Relaxed structures from a DFT study of a Si vacancy near the interface of SiO2 on the polar faces of 4H-SiC (model 4)

They can include metastable forms and reference structures, such as a clean host or a free molecule. Learned potentials proposed many of the starting structures, and made any amorphous part.

A periodic cell (C92H8O62Si117, charge -3, net moment 1 μB), relaxed in HSE06:
279
Lattice="11.0972 0 0 -0.4268 11.089 0 -0.2095 -0.4619 25.8273" pbc="T T T"
C 10.212 9.213 0.555
C 1.639 0.401 0.716
C 9.74 1.133 0.715
C 6.708 1.915 0.716
C 0.761 3.331 0.735
C 8.881 4.128 0.673
C 2.179 8.549 0.747
C 7.172 9.961 0.675
C 5.922 4.713 0.84
C 2.947 5.528 0.807
C -0.037 6.282 0.751
C 8.031 7.036 0.78
C 4.17 10.656 0.762
C 3.769 2.567 0.863
C 5.064 7.737 0.855
Si 6.312 0.138 1.285
Si 8.458 2.37 1.329
Si 1.67 6.791 1.332
Si 8.925 10.452 1.251
Si 3.332 0.83 1.42
Si 0.35 1.599 1.372
Si 2.479 3.813 1.39
Si 10.597 4.591 1.379
Si 7.628 5.323 1.415
Si 4.644 6.005 1.398
Si 9.761 7.51 1.368
Si 6.774 8.237 1.407
Si 0.813 9.741 1.371
Si 5.442 3.056 1.554
Si 3.817 8.96 1.552
C 0.951 9.769 3.149
C 8.765 10.591 3.102
C 6.337 0.12 3.215
C 8.475 2.357 3.234
C 1.661 6.788 3.234
C 9.718 7.378 3.155
C 3.364 0.87 3.298
C 0.375 1.589 3.251
C 2.494 3.811 3.281
C 10.621 4.538 3.263
C 7.6 5.283 3.293
C 4.654 6.009 3.292
C 6.78 8.242 3.283
C 5.48 3.056 3.381
C 3.823 8.965 3.379
Si -0.092 6.34 3.834
Si 1.633 0.299 3.854
Si 9.77 1.088 3.853
Si 6.787 1.823 3.893
Si 3.764 2.571 3.925
Si 0.783 3.309 3.878
Si 8.909 4.076 3.878
Si 5.926 4.792 3.926
Si 2.918 5.552 3.873
Si 8.12 7.039 3.863
Si 5.097 7.739 3.924
Si 2.025 8.53 3.87
Si 7.212 9.961 3.862
Si 4.213 10.717 3.901
C 1.646 0.36 5.767
C 9.756 1.1 5.756
C 6.783 1.832 5.79
C 3.777 2.578 5.804
C 0.789 3.316 5.771
C 8.908 4.057 5.777
C 5.924 4.796 5.806
C 2.929 5.542 5.767
C -0.058 6.285 5.752
C 8.057 7.018 5.775
C 5.077 7.748 5.805
C 2.068 8.5 5.775
C 7.2 9.978 5.763
C 4.221 10.719 5.792
C 10.177 9.246 5.956
Si 8.066 0.597 6.398
Si 5.071 1.345 6.409
Si 2.061 2.077 6.388
Si 10.182 2.816 6.391
Si 7.21 3.561 6.405
Si 4.208 4.308 6.391
Si 1.208 5.055 6.365
Si 9.339 5.796 6.377
Si 6.363 6.526 6.404
Si 3.347 7.275 6.382
Si 0.33 8.038 6.367
Si 8.518 8.754 6.374
Si 5.505 9.484 6.401
Si 2.493 10.22 6.384
Si 10.602 10.922 6.372
C -0.052 -0.082 8.308
C 8.057 0.605 8.313
C 5.075 1.344 8.315
C 2.076 2.103 8.289
C 10.182 2.826 8.31
C 7.209 3.56 8.316
C 4.217 4.3 8.281
C 1.224 5.04 8.267
C 9.33 5.784 8.289
C 6.335 6.516 8.303
C 3.362 7.261 8.286
C 0.386 7.986 8.306
C 8.438 8.737 8.31
C 5.493 9.486 8.315
C 2.506 10.227 8.295
Si 10.178 9.251 8.819
Si 1.649 0.383 8.889
Si 9.761 1.097 8.935
Si 6.783 1.836 8.931
Si 3.786 2.58 8.885
Si 0.793 3.332 8.902
Si 8.92 4.065 8.923
Si 5.917 4.79 8.901
Si 2.932 5.527 8.867
Si -0.05 6.272 8.877
Si 8.039 7.019 8.889
Si 5.061 7.759 8.906
Si 2.078 8.492 8.886
Si 7.205 9.97 8.933
Si 4.207 10.706 8.927
C 2.938 5.511 10.748
C 1.668 0.394 10.773
C 6.78 1.843 10.844
C 3.793 2.574 10.768
C 0.791 3.338 10.817
C 8.922 4.062 10.845
C 5.911 4.783 10.799
C -0.052 6.263 10.766
C 8.035 7.006 10.772
C 5.058 7.764 10.818
C 2.087 8.495 10.779
C 10.184 9.256 10.755
C 9.743 1.094 10.858
C 7.205 9.984 10.851
C 4.214 10.704 10.852
Si 1.665 6.749 11.339
Si 9.764 7.518 11.308
Si 0.804 9.753 11.338
Si 3.367 0.879 11.425
Si 0.368 1.603 11.401
Si 5.469 3.057 11.433
Si 2.523 3.785 11.401
Si 7.614 5.286 11.408
Si 4.625 6.026 11.382
Si 6.778 8.251 11.42
Si 6.353 0.119 11.474
Si 8.485 2.344 11.484
Si 10.627 4.582 11.484
Si 3.761 8.976 11.472
Si 8.919 10.441 11.496
C 9.756 7.51 13.135
C 1.705 6.692 13.188
C 0.851 9.804 13.192
C 0.353 1.612 13.269
C 2.643 3.661 13.312
C 7.574 5.272 13.3
C 4.606 6.029 13.262
C 6.782 8.243 13.322
C 6.35 0.122 13.384
C 3.407 1.039 13.35
C 8.466 2.359 13.417
C 5.308 3.009 13.359
C 10.657 4.609 13.502
C 3.737 8.976 13.459
C 8.924 10.41 13.549
C 3.78 2.576 13.774
Si 8.107 7.015 13.803
Si 1.673 0.421 13.851
Si 0.866 3.284 13.948
Si 5.819 4.773 13.877
Si 2.938 5.458 13.855
Si 0.008 6.48 13.916
Si 5.09 7.708 13.915
Si 1.904 8.425 13.908
Si 10.355 9.104 13.922
Si 9.783 1.104 13.989
Si 6.732 1.861 13.995
Si 8.873 4.114 14.011
Si 4.188 10.758 13.959
Si 7.138 9.937 14.052
H 3.762 2.592 14.866
C 0.387 8.013 15.134
O 8.44 6.981 15.424
O 1.502 0.445 15.508
O 5.657 4.893 15.513
O 2.82 5.428 15.496
O 5.364 7.498 15.538
O 10.058 1.209 15.628
O 6.918 1.919 15.634
O 0.891 3.018 15.599
O 8.621 4.354 15.645
O 4.236 10.677 15.609
O 6.748 9.858 15.688
Si 0.473 1.537 16.152
H 0.392 8.072 16.214
Si 8.46 5.75 16.474
Si 5.608 6.2 16.482
Si 5.431 10.21 16.599
Si 2.898 5.49 17.097
Si 6.714 1.838 17.224
O 7.042 6.022 17.276
O 9.774 5.753 17.409
O 1.442 6.086 17.52
O 4.305 6.258 17.456
O 6.233 0.351 17.567
O 5.518 2.856 17.575
O 0.568 1.459 17.746
O 4.837 9.204 17.75
O 3.199 4.109 17.889
O 8.002 2.009 18.207
Si -0.021 6.214 18.228
Si 4.469 3.434 18.647
O -0.336 7.773 18.554
O 10.51 10.384 19.117
Si 0.242 0.876 19.209
Si 4.575 9.621 19.308
O 3.943 -0.257 19.491
O 3.746 2.286 19.471
O 0.053 5.26 19.552
Si -0.017 8.955 19.611
O 5.397 4.313 19.663
O 1.583 9.011 19.748
O 10.104 1.76 19.792
Si 8.483 1.952 19.77
O 5.97 9.969 19.983
O 1.588 0.948 20.107
Si 3.208 0.985 20.209
O 2.253 6.477 20.213
O 4.02 8.365 20.171
O 7.91 3.361 20.368
Si 2.525 8.024 20.62
O 7.934 0.746 20.713
Si 1.087 5.477 20.765
Si 6.44 3.895 20.851
O 8.261 9.283 20.938
O 10.566 8.5 21.068
Si 7.055 10.326 21.09
O 1.799 4.173 21.402
O 5.79 2.618 21.582
O 8.585 6.767 21.738
O 3.645 1.12 21.766
O 6.568 5.159 21.835
Si 9.16 8.277 21.822
O 0.403 6.213 22.022
O 2.151 8.217 22.188
Si 4.574 2.194 22.543
O 6.522 10.052 22.588
Si 7.498 6.11 22.759
O 3.782 3.547 22.93
Si 2.422 4.382 22.913
Si 1.389 7.052 23.048
O 2.599 5.962 23.289
O 6.618 7.378 23.344
O 9.196 8.6 23.405
Si 6.212 8.936 23.746
O 5.212 1.584 23.893
O 8.231 5.162 23.873
O 4.61 9.038 23.937
O 0.997 1.444 24.114
O 7.647 2.563 24.075
O 10.115 3.256 24.113
O 1.453 3.924 24.076
O 0.312 7.495 24.15
O -0.018 10.078 24.069
O 2.958 -0.357 24.16
Si 8.652 3.735 24.625
Si 10.37 8.711 24.558
Si 1.466 0.015 24.715
Si 0.465 2.844 24.731
Si 6.274 2.292 24.911
Si 3.448 9.612 24.911
O 6.993 9.441 25.052
O 2.461 8.294 25.19
O 5.744 3.844 25.256
H 9.556 0.718 25.446
H 2.779 5.071 25.546
H -0.223 5.784 25.487
H 7.741 6.572 25.522
H 3.625 2.116 25.598
H 4.789 7.275 25.592

A periodic cell (C92H8O62Si117, charge -4), relaxed in HSE06:
279
Lattice="11.0972 0 0 -0.4268 11.089 0 -0.2095 -0.4619 25.8273" pbc="T T T"
C 10.206 9.22 0.559
C 1.636 0.398 0.718
C 9.741 1.137 0.711
C 6.709 1.914 0.723
C 0.762 3.331 0.739
C 8.88 4.132 0.678
C 2.179 8.546 0.748
C 7.175 9.965 0.68
C 5.925 4.715 0.846
C 2.951 5.526 0.81
C -0.034 6.282 0.753
C 8.035 7.041 0.783
C 4.169 10.656 0.764
C 3.77 2.565 0.868
C 5.068 7.739 0.86
Si 6.318 0.135 1.304
Si 8.462 2.365 1.345
Si 1.672 6.79 1.335
Si 8.908 10.472 1.319
Si 3.327 0.826 1.426
Si 0.341 1.594 1.377
Si 2.479 3.811 1.395
Si 10.597 4.593 1.386
Si 7.632 5.331 1.421
Si 4.648 6.008 1.402
Si 9.768 7.52 1.375
Si 6.781 8.246 1.415
Si 0.803 9.734 1.375
Si 5.443 3.056 1.56
Si 3.817 8.961 1.558
C 0.974 9.758 3.148
C 8.763 10.594 3.101
C 6.302 0.126 3.227
C 8.467 2.389 3.244
C 1.667 6.781 3.237
C 9.729 7.353 3.156
C 3.346 0.872 3.303
C 0.36 1.582 3.252
C 2.491 3.809 3.286
C 10.625 4.53 3.267
C 7.596 5.3 3.299
C 4.655 6.013 3.296
C 6.786 8.257 3.285
C 5.475 3.062 3.386
C 3.829 8.962 3.384
Si 1.615 0.293 3.847
Si 9.73 1.048 3.815
Si -0.088 6.328 3.83
Si 7.251 10 3.824
Si 6.786 1.823 3.887
Si 3.76 2.57 3.924
Si 0.776 3.293 3.874
Si 8.903 4.086 3.876
Si 5.927 4.796 3.925
Si 2.921 5.549 3.871
Si 8.126 7.056 3.857
Si 5.112 7.747 3.92
Si 2.034 8.525 3.866
Si 4.201 10.723 3.9
C 9.75 1.1 5.75
C 1.642 0.357 5.768
C 6.781 1.833 5.792
C 3.775 2.576 5.807
C 0.788 3.311 5.772
C 8.908 4.062 5.781
C 5.924 4.797 5.809
C 2.93 5.539 5.77
C -0.055 6.279 5.755
C 8.058 7.02 5.777
C 5.08 7.749 5.806
C 2.072 8.496 5.778
C 7.199 9.983 5.758
C 4.214 10.718 5.797
C 10.183 9.238 6
Si 8.067 0.595 6.389
Si 5.071 1.343 6.404
Si 2.059 2.073 6.383
Si 10.177 2.809 6.379
Si 7.211 3.561 6.4
Si 4.209 4.307 6.388
Si 1.208 5.049 6.362
Si 9.34 5.798 6.373
Si 6.366 6.528 6.4
Si 3.352 7.274 6.378
Si 0.337 8.03 6.366
Si 8.511 8.759 6.364
Si 5.511 9.489 6.39
Si 2.49 10.218 6.38
Si 10.595 10.927 6.361
C -0.052 -0.077 8.308
C 8.056 0.606 8.315
C 5.075 1.343 8.317
C 2.076 2.101 8.29
C 10.181 2.826 8.309
C 7.209 3.56 8.317
C 4.218 4.298 8.282
C 1.226 5.036 8.269
C 9.331 5.785 8.292
C 6.336 6.515 8.305
C 3.365 7.258 8.287
C 0.393 7.977 8.311
C 8.433 8.736 8.31
C 5.492 9.487 8.314
C 2.503 10.225 8.297
Si 10.179 9.25 8.789
Si 1.647 0.382 8.884
Si 9.76 1.098 8.928
Si 6.784 1.835 8.926
Si 3.786 2.578 8.881
Si 0.792 3.329 8.896
Si 8.921 4.065 8.916
Si 5.918 4.79 8.896
Si 2.933 5.526 8.863
Si -0.048 6.269 8.875
Si 8.039 7.02 8.884
Si 5.062 7.76 8.9
Si 2.08 8.489 8.883
Si 7.203 9.97 8.927
Si 4.206 10.704 8.921
C 2.939 5.51 10.749
C 10.185 9.255 10.747
C 1.668 0.393 10.774
C 6.779 1.843 10.846
C 3.792 2.573 10.769
C 0.791 3.337 10.817
C 8.922 4.061 10.846
C 5.911 4.782 10.8
C -0.052 6.261 10.768
C 8.036 7.006 10.773
C 5.059 7.763 10.819
C 2.088 8.495 10.781
C 9.743 1.094 10.86
C 7.205 9.984 10.852
C 4.214 10.704 10.853
Si 1.666 6.748 11.335
Si 9.764 7.519 11.301
Si 0.802 9.751 11.332
Si 3.367 0.877 11.422
Si 0.367 1.602 11.398
Si 5.469 3.057 11.43
Si 2.523 3.784 11.398
Si 7.615 5.286 11.405
Si 4.626 6.026 11.378
Si 6.779 8.251 11.416
Si 6.353 0.118 11.47
Si 8.484 2.343 11.48
Si 10.627 4.58 11.479
Si 3.761 8.976 11.468
Si 8.92 10.439 11.486
C 9.757 7.51 13.132
C 1.706 6.692 13.188
C 0.85 9.803 13.19
C 0.353 1.611 13.269
C 2.643 3.66 13.312
C 7.575 5.272 13.301
C 4.607 6.028 13.262
C 6.783 8.243 13.322
C 6.35 0.122 13.385
C 3.407 1.038 13.35
C 8.466 2.359 13.418
C 5.308 3.009 13.36
C 10.658 4.608 13.504
C 3.737 8.975 13.461
C 8.925 10.409 13.55
Si 1.672 0.419 13.848
C 3.78 2.575 13.775
Si 8.109 7.015 13.799
Si 0.867 3.283 13.945
Si 5.82 4.772 13.874
Si 2.938 5.457 13.851
Si 0.008 6.48 13.912
Si 5.091 7.708 13.911
Si 1.904 8.425 13.905
Si 10.355 9.104 13.918
Si 9.783 1.103 13.986
Si 6.732 1.861 13.992
Si 8.874 4.113 14.009
Si 7.139 9.936 14.049
Si 4.188 10.757 13.956
H 3.761 2.591 14.866
C 0.388 8.012 15.132
O 8.441 6.981 15.422
O 1.503 0.443 15.507
O 5.659 4.892 15.512
O 2.823 5.426 15.495
O 5.364 7.498 15.537
O 10.059 1.209 15.628
O 6.918 1.92 15.634
O 0.892 3.017 15.6
O 8.623 4.354 15.646
O 4.234 10.678 15.609
O 6.748 9.858 15.689
Si 0.473 1.535 16.149
H 0.392 8.07 16.213
Si 8.462 5.751 16.471
Si 5.61 6.2 16.479
Si 5.43 10.21 16.596
Si 2.901 5.49 17.095
Si 6.715 1.838 17.222
O 7.044 6.023 17.275
O 9.775 5.755 17.41
O 1.444 6.086 17.517
O 4.308 6.257 17.455
O 6.233 0.351 17.566
O 5.518 2.855 17.576
O 0.569 1.458 17.744
O 4.834 9.206 17.75
O 3.201 4.11 17.888
O 8.002 2.006 18.206
Si -0.018 6.214 18.228
Si 4.471 3.434 18.649
O -0.333 7.774 18.554
O 10.513 10.384 19.115
Si 0.244 0.876 19.208
Si 4.577 9.623 19.309
O 3.945 -0.255 19.493
O 3.744 2.285 19.467
O 0.058 5.26 19.55
Si -0.016 8.954 19.614
O 5.399 4.313 19.662
O 1.584 9.011 19.747
O 10.104 1.758 19.789
Si 8.482 1.948 19.771
O 5.975 9.968 19.977
O 1.59 0.949 20.105
Si 3.21 0.987 20.214
O 2.256 6.479 20.206
O 4.021 8.367 20.169
O 7.909 3.358 20.366
Si 2.526 8.024 20.623
O 7.933 0.743 20.711
Si 1.092 5.48 20.767
Si 6.441 3.896 20.855
O 8.263 9.283 20.938
O 10.565 8.501 21.068
Si 7.054 10.321 21.094
O 1.803 4.174 21.4
O 5.786 2.619 21.579
O 8.586 6.769 21.739
O 3.648 1.124 21.767
O 6.572 5.163 21.83
Si 9.161 8.28 21.833
O 0.408 6.219 22.017
O 2.152 8.217 22.187
Si 4.577 2.196 22.552
O 6.513 10.048 22.584
Si 7.5 6.112 22.765
O 3.78 3.549 22.928
Si 2.419 4.382 22.917
Si 1.387 7.058 23.058
O 2.598 5.963 23.285
O 6.611 7.378 23.334
O 9.193 8.606 23.409
Si 6.204 8.936 23.753
O 5.218 1.586 23.895
O 8.232 5.16 23.87
O 4.6 9.039 23.929
O 1 1.445 24.113
O 7.646 2.567 24.075
O 10.114 3.255 24.114
O 1.445 3.923 24.072
O 0.301 7.498 24.142
O -0.017 10.077 24.065
O 2.955 -0.358 24.161
Si 8.653 3.734 24.636
Si 10.362 8.719 24.58
Si 1.462 0.013 24.722
Si 0.462 2.84 24.74
Si 6.28 2.291 24.925
Si 3.444 9.611 24.918
O 6.983 9.436 25.053
O 2.459 8.289 25.186
O 5.748 3.845 25.259
H 9.556 0.72 25.442
H 2.784 5.066 25.55
H -0.218 5.783 25.49
H 7.748 6.582 25.526
H 3.625 2.112 25.604
H 4.793 7.277 25.596

A periodic cell (C92H8O62Si117, net moment 2 μB), relaxed in HSE06:
279
Lattice="11.0972 0 0 -0.4268 11.089 0 -0.2095 -0.4619 25.8273" pbc="T T T"
C 10.213 9.212 0.506
C 1.644 0.39 0.724
C 9.744 1.117 0.727
C 6.715 1.91 0.707
C 0.761 3.334 0.73
C 8.886 4.116 0.663
C 7.18 9.953 0.672
C 5.924 4.709 0.829
C 2.943 5.534 0.798
C -0.045 6.288 0.771
C 8.045 7.027 0.807
C 2.178 8.566 0.773
C 4.187 10.659 0.768
C 3.772 2.568 0.856
C 5.062 7.735 0.851
Si 8.937 10.438 1.235
Si 6.331 0.139 1.271
Si 8.459 2.36 1.312
Si 1.678 6.793 1.321
Si 9.771 7.545 1.297
Si 0.777 9.741 1.3
Si 3.349 0.83 1.395
Si 0.353 1.61 1.357
Si 2.481 3.816 1.375
Si 10.592 4.581 1.355
Si 7.633 5.301 1.394
Si 4.645 6 1.382
Si 6.766 8.235 1.395
Si 5.451 3.047 1.54
Si 3.828 8.969 1.54
C 6.404 0.096 3.21
C 0.373 1.618 3.244
C 8.503 2.303 3.227
C 10.597 4.609 3.249
C 1.66 6.795 3.231
C 9.81 7.742 3.224
C 0.578 9.677 3.222
C 9.073 10.309 3.18
C 3.343 0.809 3.281
C 2.495 3.813 3.271
C 7.658 5.306 3.279
C 4.657 6.011 3.28
C 6.759 8.248 3.277
C 5.493 3.043 3.371
C 3.757 8.986 3.371
C 10.183 9.244 3.478
Si 9.8 1.031 3.849
Si 1.597 0.336 3.874
Si 6.805 1.809 3.898
Si 3.757 2.558 3.922
Si 0.782 3.352 3.879
Si 8.921 4.046 3.883
Si 5.939 4.799 3.924
Si 2.929 5.546 3.875
Si -0.066 6.374 3.857
Si 8.088 7.071 3.88
Si 5.06 7.742 3.926
Si 1.988 8.51 3.896
Si 7.286 9.939 3.858
Si 4.248 10.708 3.905
C -0.093 6.35 5.746
C 1.68 0.391 5.758
C 9.797 1.034 5.751
C 6.808 1.81 5.784
C 3.789 2.58 5.791
C 0.785 3.344 5.761
C 8.916 4.026 5.767
C 5.926 4.787 5.793
C 2.918 5.556 5.757
C 8.034 6.985 5.764
C 5.051 7.756 5.795
C 1.98 8.537 5.773
C 7.297 9.939 5.759
C 4.258 10.712 5.783
Si 8.094 0.577 6.415
Si 5.088 1.346 6.417
Si 2.075 2.117 6.396
Si 10.199 2.794 6.401
Si 7.212 3.547 6.414
Si 4.207 4.313 6.391
Si 1.199 5.091 6.375
Si 9.325 5.767 6.383
Si 6.329 6.515 6.411
Si 3.308 7.288 6.393
Si 0.196 8.138 6.424
Si 8.554 8.653 6.444
Si 5.542 9.47 6.41
Si 2.52 10.238 6.391
Si -0.401 10.934 6.446
C -0.051 -0.105 8.326
C 8.064 0.605 8.311
C 5.078 1.35 8.309
C 2.073 2.113 8.281
C 10.184 2.819 8.303
C 7.207 3.561 8.309
C 4.211 4.31 8.27
C 1.21 5.062 8.259
C 9.321 5.779 8.276
C 6.331 6.524 8.294
C 3.343 7.278 8.277
C 0.338 8.034 8.306
C 8.474 8.743 8.323
C 5.507 9.489 8.308
C 2.513 10.241 8.283
Si 1.666 0.393 8.908
Si 6.784 1.84 8.944
Si 3.788 2.588 8.895
Si 0.79 3.343 8.914
Si 8.915 4.059 8.934
Si 5.913 4.793 8.91
Si 2.925 5.538 8.875
Si -0.071 6.283 8.885
Si 8.037 7.009 8.905
Si 5.054 7.766 8.917
Si 2.07 8.515 8.893
Si 10.172 9.266 8.941
Si 4.218 10.714 8.938
Si 9.755 1.103 8.957
Si 7.208 9.98 8.952
C 2.934 5.519 10.742
C 1.667 0.401 10.773
C 6.78 1.846 10.841
C 3.792 2.58 10.764
C 0.789 3.348 10.811
C 8.921 4.067 10.839
C 5.908 4.788 10.792
C -0.058 6.277 10.758
C 8.032 7.013 10.769
C 5.052 7.769 10.811
C 2.076 8.504 10.771
C 10.179 9.268 10.805
C 4.213 10.708 10.845
C 9.744 1.097 10.86
C 7.208 9.986 10.851
Si 1.663 6.756 11.347
Si 9.757 7.517 11.335
Si 3.37 0.887 11.436
Si 0.367 1.614 11.414
Si 5.469 3.062 11.442
Si 2.522 3.792 11.409
Si 7.609 5.288 11.416
Si 4.622 6.03 11.389
Si 6.771 8.255 11.433
Si 0.81 9.764 11.367
Si 6.35 0.124 11.485
Si 8.483 2.35 11.496
Si 10.625 4.589 11.495
Si 3.757 8.98 11.481
Si 8.909 10.454 11.538
C 9.751 7.513 13.148
C 1.701 6.698 13.188
C 0.853 9.812 13.206
C 0.352 1.618 13.27
C 2.641 3.666 13.309
C 7.57 5.276 13.296
C 4.602 6.033 13.258
C 6.779 8.247 13.322
C 6.349 0.126 13.383
C 3.407 1.044 13.351
C 8.465 2.363 13.416
C 5.307 3.014 13.358
C 10.655 4.614 13.497
C 3.734 8.979 13.454
C 8.921 10.417 13.557
C 3.78 2.582 13.772
Si 8.1 7.016 13.819
Si 1.673 0.431 13.867
Si 5.815 4.777 13.885
Si 2.936 5.461 13.865
Si 0.006 6.484 13.928
Si 5.087 7.71 13.924
Si 1.904 8.428 13.92
Si 10.355 9.108 13.939
Si 9.782 1.114 14.004
Si 6.73 1.866 14.007
Si 0.866 3.29 13.957
Si 8.868 4.118 14.017
Si 4.187 10.76 13.969
Si 7.133 9.94 14.066
H 3.761 2.6 14.863
C 0.389 8.015 15.141
O 8.431 6.979 15.429
O 1.502 0.458 15.513
O 5.65 4.898 15.512
O 2.813 5.428 15.496
O 5.36 7.499 15.538
O 10.061 1.22 15.634
O 6.918 1.922 15.637
O 0.888 3.027 15.6
O 8.607 4.354 15.639
O 4.236 10.671 15.61
O 6.745 9.858 15.69
Si 0.474 1.548 16.169
H 0.395 8.071 16.221
Si 8.448 5.746 16.483
Si 5.6 6.202 16.493
Si 5.43 10.21 16.609
Si 2.891 5.487 17.104
Si 6.709 1.843 17.233
O 7.034 6.019 17.282
O 9.771 5.74 17.397
O 1.436 6.088 17.517
O 4.295 6.26 17.456
O 6.233 0.353 17.569
O 5.508 2.857 17.573
O 0.573 1.467 17.756
O 4.844 9.199 17.755
O 3.19 4.107 17.893
O 7.995 2.017 18.215
Si -0.029 6.206 18.218
O -0.353 7.765 18.542
Si 4.461 3.43 18.65
O 10.504 10.385 19.115
Si 0.237 0.877 19.216
Si 4.56 9.62 19.307
O 3.916 -0.267 19.473
O 3.744 2.285 19.487
O 0.043 5.244 19.538
Si -0.025 8.951 19.588
O 5.391 4.307 19.67
O 1.574 8.992 19.734
O 10.104 1.766 19.798
Si 8.486 1.957 19.774
O 5.933 9.999 20.01
O 1.578 0.945 20.122
Si 3.196 0.976 20.2
O 2.248 6.457 20.222
O 4.016 8.357 20.17
O 7.912 3.363 20.383
Si 2.519 8.012 20.602
O 7.947 0.748 20.725
Si 1.077 5.452 20.745
Si 6.436 3.887 20.849
O 8.228 9.259 20.92
O 10.557 8.489 21.052
Si 7.049 10.335 21.082
O 1.788 4.153 21.404
O 5.797 2.606 21.593
O 8.576 6.748 21.735
O 3.641 1.097 21.765
Si 9.145 8.26 21.778
O 6.551 5.139 21.861
O 0.383 6.182 22.01
O 2.138 8.207 22.179
Si 4.568 2.177 22.523
O 6.543 10.057 22.602
Si 7.487 6.1 22.75
O 3.779 3.526 22.941
Si 2.429 4.372 22.895
Si 1.38 7.023 23.001
O 2.594 5.952 23.287
O 6.633 7.371 23.376
O 9.2 8.589 23.375
Si 6.242 8.936 23.738
O 5.2 1.571 23.895
O 8.225 5.168 23.897
O 4.639 9.027 23.975
O 0.992 1.436 24.135
O 7.654 2.547 24.075
O 10.12 3.262 24.114
O 1.474 3.923 24.091
O 0.335 7.474 24.149
O 0.003 10.069 24.064
O 2.982 -0.337 24.173
Si 10.386 8.691 24.483
Si 8.649 3.732 24.596
Si 1.48 0.009 24.696
Si 0.472 2.852 24.71
Si 6.271 2.28 24.883
Si 3.47 9.625 24.904
O 7.035 9.442 25.059
O 2.444 8.343 25.231
O 5.75 3.835 25.256
H 9.545 0.674 25.455
H 2.766 5.079 25.535
H -0.253 5.817 25.504
H 7.792 6.554 25.544
H 3.633 2.113 25.591
H 4.785 7.286 25.587
